Relaxed point defects in Mg4Se3S (R3m)

Each is one defect in a periodic cell, named by the atoms that it adds and removes. Nearby atoms may have rearranged, and its site needn't be the most stable one. Unless it was free, the lattice is the bulk crystal's, which may come from another functional.

Bi in place of one Mg atom (BiMg27S7Se21, charge -1), loosely relaxed in r2SCAN+rVV10:
56
Lattice="-10.3502 -3.5854 0 -8.2802 7.1708 0 -2.07 -1.1951 -13.5403" pbc="T T T"
Mg -10.335 -1.114 -13.533
S -12.452 -0.052 -12.787
S -8.29 0.014 -12.776
S -16.582 0.054 -12.78
S -14.421 3.575 -12.789
Bi -10.333 6.001 -12.759
S -9.982 -3.37 -12.673
S -4.492 0.178 -12.689
S -10.334 3.218 -12.717
Mg -10.448 -3.641 -10.303
Mg -16.533 -0.066 -10.328
Mg -4.041 -0.06 -10.313
Mg -8.279 0.01 -10.32
Mg -12.364 0.056 -10.337
Mg -14.569 3.589 -10.339
Mg -10.349 3.737 -10.335
Se -14.479 1.188 -9.483
Se -8.334 -2.38 -9.426
Se -12.422 -2.301 -9.389
Se -6.175 1.149 -9.414
Se -10.318 1.278 -9.444
Se -12.508 4.738 -9.401
Se -8.199 4.74 -9.383
Mg -8.287 -2.384 -6.887
Mg -14.469 1.17 -6.927
Mg -10.332 1.223 -6.908
Mg -6.215 1.198 -6.874
Mg -12.476 4.764 -6.869
Mg -12.407 -2.377 -6.849
Mg -8.256 4.788 -6.845
Se -10.383 5.956 -6.066
Se -14.491 -1.198 -5.983
Se -10.341 -1.151 -6.021
Se -6.233 -1.185 -5.964
Se -16.506 2.387 -6.041
Se -12.42 2.373 -6.007
Se -8.271 2.4 -5.967
Mg -10.352 -1.24 -3.463
Mg -16.578 2.398 -3.481
Mg -12.427 2.371 -3.454
Mg -10.342 5.974 -3.5
Mg -6.236 -1.201 -3.409
Mg -8.281 2.396 -3.411
Mg -4.134 2.373 -3.425
Se -10.361 -3.614 -2.782
Se -12.415 -0.005 -2.556
Se -4.149 -0.023 -2.559
Se -14.485 3.57 -2.558
Se -10.371 3.58 -2.568
Se -6.19 3.585 -2.563
Se -8.301 0.008 -2.543
Mg -4.228 -0.036 0
Mg -12.479 0.052 -0.001
Mg -10.365 3.505 -0.011
Mg -6.14 3.546 -0.01
Mg -14.399 3.602 -0.004

Bi in place of one Mg atom (BiMg27S7Se21, charge -3), loosely relaxed in r2SCAN+rVV10:
56
Lattice="-10.3502 -3.5854 0 -8.2802 7.1708 0 -2.07 -1.1951 -13.5403" pbc="T T T"
Mg -5.95 -1.396 -13.456
Mg -10.31 -1.045 -13.501
Mg -12.367 2.688 -13.448
S -10.254 -3.338 -12.856
Bi -11.183 5.51 -12.947
S -8.128 -0.157 -12.83
S -16.564 0.128 -12.838
S -12.4 0.153 -12.825
S -10.038 2.901 -12.758
S -4.68 0.543 -12.663
S -14.65 3.44 -12.743
Mg -10.477 -3.627 -10.524
Mg -4.093 -0.237 -10.457
Mg -10.539 3.794 -10.547
Mg -16.622 -0.105 -10.408
Mg -12.42 0.004 -10.403
Mg -8.333 0.018 -10.411
Mg -14.636 3.55 -10.332
Se -12.485 -2.399 -9.488
Se -8.419 -2.385 -9.459
Se -14.544 1.116 -9.492
Se -10.396 1.281 -9.485
Se -8.326 4.755 -9.514
Se -6.231 1.115 -9.416
Se -12.633 4.674 -9.215
Mg -12.392 -2.421 -6.955
Mg -14.438 1.153 -6.96
Mg -10.334 1.233 -6.966
Mg -8.291 4.804 -6.978
Mg -8.284 -2.382 -6.931
Mg -6.227 1.198 -6.898
Mg -12.486 4.775 -6.732
Se -10.351 -1.15 -6.071
Se -16.507 2.363 -6.128
Se -14.456 -1.229 -6.03
Se -12.407 2.348 -5.957
Se -8.278 2.437 -6.005
Se -10.348 5.969 -5.998
Se -6.273 -1.16 -5.903
Mg -16.451 2.404 -3.557
Mg -10.236 -1.184 -3.493
Mg -4.009 2.353 -3.46
Mg -12.323 2.415 -3.404
Mg -8.21 2.482 -3.422
Mg -10.19 6.043 -3.386
Mg -6.177 -1.144 -3.34
Se -10.155 -3.542 -2.8
Se -12.316 0.018 -2.59
Se -8.237 0.109 -2.562
Se -14.411 3.601 -2.593
Se -6.052 3.59 -2.646
Se -4.05 -0.009 -2.544
Se -10.285 3.639 -2.54
Mg -5.885 3.357 -0.059
Mg -12.377 0.262 -0.015
Mg -14.66 3.674 -0.002

Bi in place of one Mg atom (BiMg27S7Se21, charge -2, atomic moments summing to 0.6 μB), relaxed in r2SCAN+rVV10:
56
Lattice="-10.3502 -3.5854 0 -8.2802 7.1708 0 -2.07 -1.1951 -13.5403" pbc="T T T"
Mg -14.536 -1.326 -13.53
Mg -6.303 -1.217 -13.515
Mg -10.309 -0.901 -13.523
Mg -16.655 2.355 -13.5
Mg -8.229 2.567 -13.499
Bi -19.842 1.941 -12.949
S -12.521 -0.092 -12.799
S -4.365 -0.001 -12.844
S -8.218 0.145 -12.791
S -14.528 3.549 -12.808
S -16.436 0 -12.738
S -10.501 2.916 -12.679
S -9.817 -3.069 -12.627
Mg -4.064 -0.061 -10.5
Mg -10.361 -3.625 -10.352
Mg -12.366 0.017 -10.365
Mg -8.256 -0.009 -10.363
Mg -14.512 3.587 -10.376
Mg -10.304 3.643 -10.391
Mg -16.492 -0.062 -10.319
Se -12.418 -2.382 -9.461
Se -12.42 4.759 -9.471
Se -8.263 -2.388 -9.375
Se -6.144 1.133 -9.442
Se -14.448 1.202 -9.436
Se -10.305 1.204 -9.408
Se -8.181 4.738 -9.36
Mg -12.429 -2.382 -6.911
Mg -14.515 1.213 -6.884
Mg -10.348 1.203 -6.883
Mg -6.214 1.194 -6.906
Mg -12.447 4.795 -6.928
Mg -8.284 -2.388 -6.846
Mg -8.253 4.795 -6.823
Se -14.499 -1.185 -6.001
Se -10.368 -1.178 -5.999
Se -6.215 -1.182 -5.97
Se -12.433 2.408 -6.021
Se -8.274 2.391 -5.973
Se -10.377 5.977 -6.031
Se -16.549 2.408 -5.916
Mg -12.5 2.425 -3.461
Mg -10.433 -1.189 -3.427
Mg -6.296 -1.168 -3.402
Mg -8.323 2.434 -3.407
Mg -4.196 2.408 -3.426
Mg -10.422 6.024 -3.449
Mg -16.688 2.464 -3.308
Se -10.491 -3.528 -2.607
Se -4.233 0.017 -2.568
Se -12.49 0.051 -2.575
Se -10.429 3.607 -2.59
Se -8.36 0.052 -2.549
Se -14.541 3.617 -2.543
Se -6.246 3.617 -2.544
Mg -10.54 3.454 -0.02

Bi in place of one Mg atom (BiMg27S7Se21, atomic moments summing to 0.6 μB), loosely relaxed in r2SCAN+rVV10:
56
Lattice="-10.3502 -3.5854 0 -8.2802 7.1708 0 -2.07 -1.1951 -13.5403" pbc="T T T"
Bi -10.34 5.993 -12.911
S -12.454 -0.054 -12.786
S -8.293 0.013 -12.766
S -16.585 0.061 -12.784
S -14.416 3.58 -12.785
S -10.024 -3.39 -12.704
S -4.46 0.165 -12.706
S -10.33 3.246 -12.718
Mg -10.308 -3.557 -10.279
Mg -16.56 0.003 -10.335
Mg -12.416 0.003 -10.337
Mg -8.282 0.006 -10.32
Mg -4.179 0.022 -10.28
Mg -14.49 3.584 -10.337
Mg -10.345 3.556 -10.286
Se -12.419 -2.383 -9.458
Se -14.486 1.194 -9.462
Se -12.423 4.781 -9.458
Se -8.272 4.789 -9.453
Se -8.238 -2.369 -9.401
Se -10.353 1.169 -9.408
Se -6.24 1.224 -9.403
Mg -12.414 -2.393 -6.892
Mg -8.271 -2.388 -6.851
Mg -14.49 1.188 -6.898
Mg -10.349 1.184 -6.857
Mg -6.22 1.205 -6.853
Mg -12.429 4.782 -6.895
Mg -8.279 4.787 -6.887
Se -14.48 -1.197 -6.007
Se -10.35 -1.202 -5.991
Se -6.202 -1.187 -5.988
Se -16.551 2.383 -6.01
Se -12.425 2.392 -6.019
Se -8.288 2.405 -5.991
Se -10.357 5.973 -6.019
Mg -12.426 2.383 -3.466
Mg -10.346 5.971 -3.453
Mg -10.355 -1.225 -3.43
Mg -6.216 -1.2 -3.433
Mg -16.573 2.387 -3.447
Mg -8.283 2.391 -3.436
Mg -4.134 2.378 -3.449
Se -10.355 -3.606 -2.598
Se -12.423 0.002 -2.561
Se -8.286 0.003 -2.557
Se -4.145 -0.01 -2.555
Se -14.487 3.578 -2.562
Se -10.362 3.575 -2.563
Se -6.198 3.575 -2.564
Mg -4.242 -0.04 -0.006
Mg -12.485 0.074 -0.013
Mg -8.267 0.099 -0.009
Mg -10.377 3.494 -0.015
Mg -6.124 3.535 -0.018
Mg -14.381 3.602 -0.015

Bi in place of one Mg atom (BiMg27S7Se21, charge +2, atomic moments summing to 0.6 μB), loosely relaxed in r2SCAN+rVV10:
56
Lattice="-10.3502 -3.5854 0 -8.2802 7.1708 0 -2.07 -1.1951 -13.5403" pbc="T T T"
Mg -6.306 -1.26 -13.539
Mg -14.513 -1.095 -13.53
Mg -10.346 -1.083 -13.535
Mg -12.501 2.314 -13.53
Mg -8.18 2.325 -13.532
Mg -16.466 2.358 -13.529
S -16.573 0.018 -12.753
S -12.43 -0.025 -12.755
S -14.469 3.58 -12.754
S -10.232 -3.507 -12.72
S -8.274 -0.008 -12.743
S -4.261 0.062 -12.726
S -10.344 3.412 -12.709
Mg -16.551 0.008 -10.302
Mg -12.445 -0.01 -10.305
Mg -8.27 -0.012 -10.295
Mg -14.48 3.563 -10.303
Mg -10.33 -3.579 -10.208
Mg -4.165 0 -10.214
Mg -10.346 3.538 -10.203
Se -12.411 4.769 -9.451
Se -12.423 -2.4 -9.448
Se -8.25 -2.395 -9.427
Se -10.356 1.137 -9.42
Se -14.49 1.191 -9.429
Se -6.226 1.211 -9.433
Se -8.283 4.774 -9.449
Mg -12.442 -2.383 -6.879
Mg -8.254 -2.375 -6.861
Mg -14.486 1.199 -6.873
Mg -6.209 1.206 -6.867
Mg -12.417 4.776 -6.88
Mg -8.277 4.767 -6.878
Mg -10.359 1.204 -6.85
Se -14.493 -1.186 -5.993
Se -10.352 -1.216 -5.993
Se -6.191 -1.185 -5.997
Se -16.567 2.397 -6.008
Se -12.424 2.397 -5.982
Se -8.283 2.386 -5.991
Se -10.34 5.98 -6.012
Mg -6.199 -1.177 -3.452
Mg -10.357 -1.029 -3.464
Mg -16.444 2.344 -3.481
Mg -4.151 2.401 -3.451
Mg -10.462 5.915 -3.484
Mg -12.425 2.408 -3.435
Mg -8.272 2.399 -3.446
Se -10.352 -3.56 -2.708
Se -12.446 0.02 -2.524
Se -8.259 0.014 -2.528
Se -4.137 0.022 -2.529
Se -14.485 3.618 -2.523
Se -10.338 3.582 -2.524
Se -6.216 3.595 -2.524
Bi -8.279 7.154 -0.008

Bi in place of one Mg atom (BiMg63S16Se48, charge +1), relaxed in r2SCAN+rVV10:
128
Lattice="-16.5603 0 0 -8.2802 -14.3417 0 -8.2802 4.7806 13.5403" pbc="T T T"
Mg -14.506 -10.755 0.026
Mg -18.617 -10.745 0.025
Mg -10.401 -10.644 0.01
Mg -6.173 -10.635 0.009
Mg -20.709 -7.17 0.019
Mg -16.553 -7.189 0.025
Mg -12.41 -7.167 0.018
Mg -8.283 -7.155 0.014
Mg -14.394 -3.681 0.007
Mg -2.145 -3.691 0.009
Mg -10.328 -3.597 0.012
Mg -6.225 -3.603 0.014
Mg -12.286 -0.018 0.007
Mg -8.277 -0.014 0.018
Mg -4.268 -0.037 0.011
Bi -16.557 -0.002 0.128
S -8.288 -9.554 0.743
S -10.348 -5.976 0.749
S -12.4 -2.392 0.743
S -8.276 -2.396 0.75
S -4.146 -2.41 0.745
S -18.581 -13.13 0.766
S -14.531 -13.139 0.768
S -22.535 -13.015 0.794
S -10.582 -13.027 0.795
S -16.559 -9.563 0.763
S -20.671 -9.534 0.766
S -12.457 -9.533 0.766
S -18.636 -6.027 0.766
S -14.476 -6.018 0.765
S -6.213 -5.981 0.75
S -16.552 -2.656 0.793
Mg -14.505 -13.155 3.211
Mg -18.605 -13.148 3.209
Mg -16.558 -9.564 3.205
Mg -8.287 -9.553 3.193
Mg -20.695 -9.546 3.209
Mg -12.431 -9.545 3.209
Mg -18.638 -5.998 3.21
Mg -14.474 -5.989 3.209
Mg -10.346 -5.973 3.194
Mg -6.215 -5.982 3.195
Mg -12.401 -2.391 3.193
Mg -8.272 -2.398 3.194
Mg -4.143 -2.408 3.195
Mg -22.709 -13.114 3.267
Mg -10.406 -13.121 3.268
Mg -16.553 -2.458 3.27
Se -24.84 -11.965 4.052
Se -20.654 -11.93 4.121
Se -16.553 -11.947 4.11
Se -12.459 -11.93 4.12
Se -22.778 -8.373 4.085
Se -18.624 -8.376 4.11
Se -14.496 -8.368 4.108
Se -10.351 -8.365 4.084
Se -20.701 -4.791 4.086
Se -16.558 -4.832 4.121
Se -12.415 -4.774 4.084
Se -8.278 -4.784 4.087
Se -18.619 -1.198 4.055
Se -14.491 -1.191 4.054
Se -10.34 -1.197 4.084
Se -6.201 -1.205 4.085
Mg -24.839 -11.957 6.64
Mg -12.413 -4.776 6.649
Mg -18.625 -1.198 6.642
Mg -14.489 -1.195 6.641
Mg -20.696 -11.953 6.679
Mg -16.557 -11.965 6.666
Mg -12.42 -11.952 6.678
Mg -22.778 -8.367 6.651
Mg -18.641 -8.365 6.665
Mg -14.48 -8.361 6.664
Mg -10.345 -8.364 6.65
Mg -20.705 -4.782 6.652
Mg -16.559 -4.786 6.68
Mg -8.279 -4.783 6.652
Mg -10.346 -1.203 6.65
Mg -6.206 -1.205 6.651
Se -26.903 -10.757 7.531
Se -22.775 -10.76 7.532
Se -24.841 -7.172 7.541
Se -20.708 -7.173 7.543
Se -12.414 -7.166 7.541
Se -22.77 -3.59 7.542
Se -18.633 -3.586 7.533
Se -14.486 -3.583 7.532
Se -10.347 -3.588 7.541
Se -20.695 -0.008 7.531
Se -16.558 -0.003 7.525
Se -12.418 -0.008 7.533
Se -8.275 -0.011 7.542
Se -18.62 -10.756 7.56
Se -14.495 -10.753 7.557
Se -16.561 -7.184 7.558
Mg -26.89 -10.764 10.091
Mg -22.789 -10.771 10.093
Mg -24.843 -7.173 10.103
Mg -20.724 -7.168 10.101
Mg -12.401 -7.157 10.097
Mg -16.563 -7.078 10.095
Mg -22.769 -3.593 10.104
Mg -18.634 -3.572 10.093
Mg -14.488 -3.569 10.092
Mg -10.346 -3.588 10.103
Mg -20.68 -0.018 10.092
Mg -16.558 -0.005 10.094
Mg -12.432 -0.02 10.094
Mg -8.274 -0.029 10.099
Mg -22.681 3.535 10.093
Mg -10.434 3.529 10.096
Se -16.559 -9.568 10.924
Se -28.96 -9.552 10.996
Se -24.838 -9.563 10.996
Se -20.718 -9.563 11.001
Se -26.905 -5.974 11.003
Se -22.778 -5.98 11.004
Se -18.649 -5.972 10.999
Se -14.478 -5.968 10.998
Se -24.836 -2.402 11.003
Se -20.701 -2.397 10.996
Se -16.562 -2.395 10.99
Se -12.418 -2.398 10.996
Se -22.762 1.173 10.997
Se -18.626 1.193 10.988
Se -14.488 1.187 10.99
Se -10.347 1.168 10.999

Bi in place of one Mg atom (BiMg27S7Se21, charge +2, atomic moments summing to 0.6 μB), relaxed in HSE06:
56
Lattice="-10.3502 -3.5854 0 -8.2802 7.1708 0 -2.07 -1.1951 -13.5403" pbc="T T T"
Mg -14.496 -1.087 -13.534
Mg -10.351 -1.072 -13.538
Mg -16.464 2.336 -13.533
Mg -12.515 2.324 -13.535
Mg -8.167 2.322 -13.535
S -16.559 0.003 -12.753
S -12.424 -0.006 -12.754
S -14.485 3.575 -12.753
S -10.255 -3.524 -12.73
S -8.277 -0.007 -12.748
S -4.24 0.045 -12.733
S -10.342 3.458 -12.725
Mg -16.545 0.002 -10.299
Mg -12.437 0 -10.299
Mg -8.277 -0.009 -10.294
Mg -14.489 3.562 -10.299
Mg -10.34 -3.584 -10.193
Mg -4.153 -0.004 -10.197
Mg -10.347 3.557 -10.192
Se -12.422 -2.388 -9.438
Se -8.259 -2.392 -9.437
Se -14.488 1.192 -9.428
Se -10.353 1.162 -9.435
Se -6.222 1.204 -9.441
Se -12.423 4.767 -9.441
Se -8.271 4.771 -9.44
Mg -12.439 -2.377 -6.863
Mg -8.258 -2.378 -6.865
Mg -14.485 1.2 -6.868
Mg -10.358 1.193 -6.861
Mg -6.212 1.202 -6.867
Mg -12.422 4.773 -6.866
Mg -8.275 4.762 -6.865
Se -14.498 -1.183 -5.989
Se -10.348 -1.208 -5.998
Se -6.195 -1.185 -5.994
Se -16.566 2.401 -6.001
Se -12.418 2.394 -5.981
Se -8.286 2.383 -5.991
Se -10.339 5.982 -6.011
Mg -6.204 -1.175 -3.454
Mg -10.355 -1.022 -3.482
Mg -16.423 2.328 -3.486
Mg -8.273 2.396 -3.451
Mg -4.15 2.399 -3.451
Mg -10.48 5.903 -3.494
Mg -12.422 2.406 -3.439
Se -10.349 -3.569 -2.709
Se -12.443 0.018 -2.522
Se -8.263 0.013 -2.525
Se -4.14 0.021 -2.526
Se -14.479 3.618 -2.521
Se -10.338 3.579 -2.522
Se -6.216 3.588 -2.521
Mg -4.25 -0.076 -0.002
Bi -8.28 7.162 -0.019

Bi in place of one Mg atom (BiMg27S7Se21, charge +1), loosely relaxed in HSE06:
56
Lattice="-10.3502 -3.5854 0 -8.2802 7.1708 0 -2.07 -1.1951 -13.5403" pbc="T T T"
Mg -6.315 -1.236 -13.518
Mg -14.551 -1.114 -13.526
Mg -10.34 -1.096 -13.526
Mg -12.46 2.295 -13.524
Mg -8.193 2.33 -13.529
Mg -16.452 2.402 -13.527
Bi -10.346 5.976 -13.413
S -12.451 -0.051 -12.77
S -16.585 0.053 -12.775
S -14.426 3.583 -12.769
S -10.135 -3.455 -12.737
S -8.294 0.006 -12.745
S -4.354 0.106 -12.738
S -10.334 3.348 -12.738
Mg -10.289 -3.548 -10.267
Mg -16.567 0.026 -10.326
Mg -12.439 -0.017 -10.32
Mg -8.283 0 -10.3
Mg -4.196 0.031 -10.267
Mg -10.343 3.519 -10.262
Mg -14.466 3.581 -10.32
Se -12.419 -2.413 -9.465
Se -12.393 4.792 -9.466
Se -8.296 4.8 -9.462
Se -8.226 -2.377 -9.403
Se -10.367 1.146 -9.406
Se -14.49 1.198 -9.443
Se -6.244 1.237 -9.418
Mg -12.426 -2.393 -6.89
Mg -14.491 1.197 -6.881
Mg -6.219 1.208 -6.861
Mg -12.414 4.783 -6.892
Mg -8.284 4.777 -6.887
Mg -8.259 -2.385 -6.845
Mg -10.359 1.179 -6.849
Se -14.485 -1.191 -6.002
Se -10.352 -1.215 -5.98
Se -6.19 -1.184 -5.99
Se -16.565 2.388 -5.991
Se -12.424 2.399 -5.999
Se -8.292 2.396 -5.991
Se -10.345 5.979 -5.994
Mg -16.483 2.347 -3.451
Mg -4.14 2.383 -3.451
Mg -10.426 5.925 -3.452
Mg -6.208 -1.186 -3.441
Mg -10.358 -1.117 -3.442
Mg -12.423 2.393 -3.449
Mg -8.276 2.391 -3.442
Se -10.35 -3.593 -2.59
Se -12.437 0.008 -2.534
Se -8.276 0.005 -2.534
Se -4.143 0.005 -2.526
Se -14.479 3.6 -2.535
Se -10.347 3.569 -2.531
Se -6.204 3.575 -2.535

Bi in place of one Mg atom (BiMg27S7Se21, atomic moments summing to 0.6 μB), relaxed in HSE06:
56
Lattice="-10.3502 -3.5854 0 -8.2802 7.1708 0 -2.07 -1.1951 -13.5403" pbc="T T T"
Bi -10.34 5.99 -12.933
S -12.453 -0.052 -12.788
S -8.294 0.013 -12.765
S -16.585 0.061 -12.787
S -14.417 3.581 -12.787
S -10.044 -3.402 -12.708
S -4.439 0.156 -12.71
S -10.331 3.265 -12.719
Mg -10.309 -3.556 -10.28
Mg -16.561 0.007 -10.339
Mg -12.418 -0.002 -10.34
Mg -8.281 0.004 -10.32
Mg -4.179 0.023 -10.281
Mg -14.487 3.583 -10.34
Mg -10.345 3.554 -10.285
Se -12.42 -2.386 -9.454
Se -14.485 1.195 -9.466
Se -12.421 4.783 -9.459
Se -8.274 4.79 -9.451
Se -8.237 -2.372 -9.403
Se -10.355 1.167 -9.412
Se -6.24 1.227 -9.405
Mg -12.413 -2.393 -6.886
Mg -14.487 1.186 -6.902
Mg -10.349 1.185 -6.86
Mg -6.223 1.207 -6.853
Mg -12.432 4.78 -6.894
Mg -8.278 4.788 -6.883
Mg -8.269 -2.389 -6.85
Se -14.482 -1.197 -6.004
Se -10.349 -1.199 -5.992
Se -6.202 -1.185 -5.984
Se -16.546 2.38 -6.012
Se -12.425 2.391 -6.016
Se -8.29 2.405 -5.986
Se -10.361 5.97 -6.021
Mg -12.426 2.384 -3.462
Mg -10.336 5.977 -3.453
Mg -10.356 -1.235 -3.43
Mg -6.216 -1.199 -3.429
Mg -16.581 2.392 -3.447
Mg -8.283 2.392 -3.432
Mg -4.133 2.377 -3.445
Se -10.354 -3.605 -2.578
Se -12.421 0.001 -2.561
Se -8.291 0.002 -2.558
Se -4.14 -0.012 -2.555
Se -14.49 3.578 -2.562
Se -10.361 3.579 -2.563
Se -6.197 3.58 -2.564
Mg -4.238 -0.036 -0.005
Mg -12.484 0.071 -0.012
Mg -8.266 0.094 -0.01
Mg -10.375 3.497 -0.015
Mg -6.129 3.536 -0.017
Mg -14.385 3.605 -0.015

Bi in place of one Mg atom (BiMg27S7Se21, charge -1), relaxed in HSE06:
56
Lattice="-10.3502 -3.5854 0 -8.2802 7.1708 0 -2.07 -1.1951 -13.5403" pbc="T T T"
Mg -6.296 -1.227 -13.536
Mg -14.551 -1.148 -13.536
Mg -10.333 -1.12 -13.529
S -12.451 -0.053 -12.787
S -8.291 0.016 -12.769
S -16.583 0.057 -12.779
S -14.418 3.576 -12.788
Bi -10.334 6 -12.774
S -10.003 -3.382 -12.677
S -4.474 0.169 -12.689
S -10.335 3.238 -12.719
Mg -10.443 -3.637 -10.304
Mg -16.536 -0.06 -10.328
Mg -4.046 -0.054 -10.312
Mg -8.279 0.01 -10.315
Mg -12.365 0.05 -10.338
Mg -14.564 3.59 -10.339
Mg -10.347 3.733 -10.337
Se -14.478 1.188 -9.488
Se -10.321 1.279 -9.45
Se -8.33 -2.383 -9.424
Se -12.421 -2.307 -9.39
Se -6.176 1.155 -9.412
Se -12.502 4.742 -9.408
Se -8.205 4.746 -9.385
Mg -8.287 -2.385 -6.882
Mg -14.465 1.167 -6.932
Mg -10.333 1.225 -6.914
Mg -6.217 1.199 -6.871
Mg -12.479 4.762 -6.875
Mg -12.405 -2.38 -6.848
Mg -8.258 4.789 -6.844
Se -10.39 5.952 -6.068
Se -14.489 -1.199 -5.981
Se -6.232 -1.183 -5.961
Se -10.34 -1.145 -6.026
Se -16.5 2.381 -6.048
Se -12.419 2.373 -6.003
Se -8.274 2.401 -5.966
Mg -10.354 -1.245 -3.466
Mg -16.584 2.399 -3.485
Mg -10.334 5.976 -3.5
Mg -6.237 -1.203 -3.406
Mg -12.427 2.371 -3.449
Mg -8.279 2.397 -3.411
Mg -4.132 2.368 -3.422
Se -10.359 -3.613 -2.775
Se -12.414 -0.008 -2.553
Se -4.145 -0.029 -2.558
Se -14.49 3.567 -2.558
Se -10.369 3.582 -2.568
Se -6.188 3.589 -2.562
Se -8.306 0.007 -2.544
Mg -10.362 3.506 -0.009
Mg -6.145 3.547 -0.006
Mg -14.402 3.607 -0.001

Bi in place of one Mg atom (BiMg27S7Se21, charge -2, atomic moments summing to 0.6 μB), relaxed in HSE06:
56
Lattice="-10.3502 -3.5854 0 -8.2802 7.1708 0 -2.07 -1.1951 -13.5403" pbc="T T T"
Mg -14.539 -1.323 -13.521
Mg -6.298 -1.208 -13.505
Mg -10.314 -0.919 -13.521
Mg -16.65 2.361 -13.507
Mg -8.221 2.558 -13.504
Bi -19.851 1.946 -12.972
S -12.52 -0.089 -12.799
S -4.355 0.001 -12.842
S -8.232 0.141 -12.788
S -14.522 3.551 -12.81
S -16.44 0.012 -12.737
S -10.482 2.935 -12.673
S -9.833 -3.092 -12.626
Mg -4.068 -0.058 -10.501
Mg -12.367 0.012 -10.366
Mg -8.256 -0.01 -10.36
Mg -14.509 3.588 -10.378
Mg -10.308 3.649 -10.385
Mg -10.37 -3.624 -10.347
Mg -16.495 -0.06 -10.318
Se -12.426 -2.382 -9.454
Se -12.423 4.764 -9.47
Se -8.263 -2.393 -9.378
Se -6.144 1.136 -9.431
Se -14.445 1.201 -9.44
Se -10.308 1.21 -9.415
Se -8.185 4.74 -9.361
Mg -12.427 -2.384 -6.907
Mg -14.513 1.21 -6.889
Mg -10.349 1.205 -6.889
Mg -6.219 1.196 -6.898
Mg -12.453 4.791 -6.932
Mg -8.287 -2.39 -6.847
Mg -8.254 4.796 -6.825
Se -14.499 -1.186 -6
Se -10.367 -1.17 -6.002
Se -6.217 -1.182 -5.97
Se -12.433 2.407 -6.019
Se -8.28 2.393 -5.969
Se -10.385 5.971 -6.039
Se -16.542 2.403 -5.921
Mg -12.498 2.421 -3.458
Mg -10.408 6.029 -3.453
Mg -10.434 -1.201 -3.428
Mg -6.296 -1.167 -3.401
Mg -8.322 2.436 -3.405
Mg -4.191 2.401 -3.423
Mg -16.692 2.466 -3.312
Se -10.484 -3.531 -2.596
Se -12.486 0.047 -2.572
Se -4.225 0.009 -2.563
Se -8.366 0.051 -2.554
Se -14.542 3.615 -2.55
Se -10.429 3.612 -2.59
Se -6.241 3.619 -2.551
Mg -10.523 3.462 -0.014

Bi in place of one Mg atom (BiMg27S7Se21, charge -3), loosely relaxed in HSE06:
56
Lattice="-10.3502 -3.5854 0 -8.2802 7.1708 0 -2.07 -1.1951 -13.5403" pbc="T T T"
Mg -5.953 -1.401 -13.451
Mg -10.307 -1.053 -13.493
Mg -16.732 2.476 -13.536
Mg -12.371 2.685 -13.446
Bi -11.154 5.521 -12.99
S -10.257 -3.345 -12.85
S -8.124 -0.149 -12.826
S -16.563 0.123 -12.834
S -12.402 0.146 -12.827
S -4.669 0.522 -12.658
S -10.055 2.91 -12.746
S -14.648 3.433 -12.746
Mg -10.475 -3.623 -10.521
Mg -4.084 -0.245 -10.456
Mg -10.543 3.806 -10.543
Mg -16.623 -0.103 -10.404
Mg -12.418 0.001 -10.406
Mg -8.332 0.019 -10.407
Mg -14.626 3.554 -10.336
Se -12.486 -2.402 -9.488
Se -8.41 -2.387 -9.458
Se -14.542 1.119 -9.497
Se -10.398 1.286 -9.493
Se -8.328 4.76 -9.517
Se -6.221 1.115 -9.425
Se -12.628 4.677 -9.212
Mg -12.39 -2.42 -6.954
Mg -14.437 1.151 -6.964
Mg -10.333 1.235 -6.974
Mg -8.29 4.805 -6.979
Mg -8.285 -2.382 -6.929
Mg -6.23 1.201 -6.904
Mg -12.486 4.774 -6.732
Se -10.35 -1.143 -6.073
Se -16.502 2.359 -6.131
Se -14.456 -1.23 -6.029
Se -12.405 2.346 -5.961
Se -8.28 2.439 -6.002
Se -10.351 5.967 -6.003
Se -6.273 -1.155 -5.907
Mg -16.461 2.408 -3.555
Mg -10.24 -1.187 -3.493
Mg -4.011 2.352 -3.457
Mg -12.326 2.419 -3.407
Mg -8.21 2.484 -3.421
Mg -10.19 6.045 -3.388
Mg -6.178 -1.145 -3.344
Se -10.165 -3.541 -2.791
Se -12.317 0.022 -2.589
Se -8.242 0.107 -2.56
Se -14.417 3.599 -2.59
Se -6.054 3.596 -2.64
Se -4.049 -0.012 -2.54
Se -10.286 3.643 -2.538
Mg -12.379 0.247 -0.008
Mg -5.901 3.366 -0.049
